Relaxed structures from a DFT study of the etch step (*Ge)GeF3 + HF(g) → *GeH + GeF4(g) (HF breaking the last Ge-Ge back bond; once the site has reacted with 2 F2) on Ge(100)-(2×1), with one F on each dimer atom

They can include metastable forms, forms that only their symmetry keeps from distorting, and reference structures, such as a clean host or a free molecule. Many lattices were held, and may come from another functional. Learned potentials proposed many of the starting structures, and made any amorphous part.

A slab (9 F, 55 Ge and 17 H atoms), relaxed in r2SCAN+rVV10 with the first 32 atoms held:
81
Lattice="11.3135 0 0 0 11.3135 0 0 0 25" pbc="T T F"
H 3.677 0.849 6.007
H 9.331 0.846 6
H 4.808 1.98 6.007
H 10.467 1.982 6
H 0.846 3.674 6
H 6.505 3.677 6.007
H 1.982 4.811 6
H 7.637 4.808 6.007
H 3.674 6.503 6
H 9.334 6.505 6.007
H 4.811 7.639 6
H 10.465 7.637 6.007
H 0.849 9.334 6.007
H 6.503 9.331 6
H 1.98 10.465 6.007
H 7.639 10.467 6
Ge 2.828 0 6.937
Ge 8.485 0 6.937
Ge 0 2.828 6.937
Ge 5.657 2.828 6.937
Ge 2.828 5.657 6.937
Ge 8.485 5.657 6.937
Ge 0 8.485 6.937
Ge 5.657 8.485 6.937
Ge 1.414 1.414 8.352
Ge 7.071 1.414 8.352
Ge 4.243 4.243 8.352
Ge 9.899 4.243 8.352
Ge 1.414 7.071 8.352
Ge 7.071 7.071 8.352
Ge 4.243 9.899 8.352
Ge 9.899 9.899 8.352
Ge 11.295 0.019 9.767
Ge 2.821 2.841 9.76
Ge 8.508 2.806 9.763
Ge 0.001 5.645 9.768
Ge 5.639 5.678 9.764
Ge 2.852 8.464 9.766
Ge 8.474 8.488 9.763
Ge 5.67 11.306 9.758
Ge 4.253 1.422 11.129
Ge 7.066 4.233 11.104
Ge 1.417 9.897 11.108
Ge 1.415 4.243 11.213
Ge 9.873 7.056 11.154
Ge 7.077 9.9 11.209
Ge 9.901 1.419 11.255
Ge 4.242 7.065 11.255
Ge 2.823 0.009 12.499
Ge 5.665 2.852 12.514
Ge 8.435 5.619 12.548
Ge 0.002 8.486 12.5
Ge 0.024 2.845 12.687
Ge 2.814 5.632 12.677
Ge 5.651 8.529 12.676
Ge 8.479 11.292 12.681
Ge 1.466 1.373 14.043
Ge 6.986 1.421 14.002
Ge 4.25 4.166 13.999
Ge 9.902 4.335 14.028
Ge 1.384 7.123 14.017
Ge 7.239 7.206 14.003
Ge 10.004 9.899 14.032
Ge 4.194 9.969 14.032
H 5.141 4.977 14.93
Ge 2.317 9.011 15.248
Ge 5.112 0.535 15.298
Ge 3.332 2.322 15.267
Ge 8.558 2.754 15.284
Ge 10.84 6.204 15.304
F 6.352 6.424 15.318
Ge 9.116 8.044 15.31
Ge 0.556 10.812 15.287
F 9.733 1.563 15.825
F 7.886 3.402 16.738
F 5.578 0.093 16.913
F 2.894 2.799 16.881
F 11.287 5.724 16.913
F 8.603 8.469 16.913
F 2.762 8.562 16.869
F 0.222 11.092 16.966
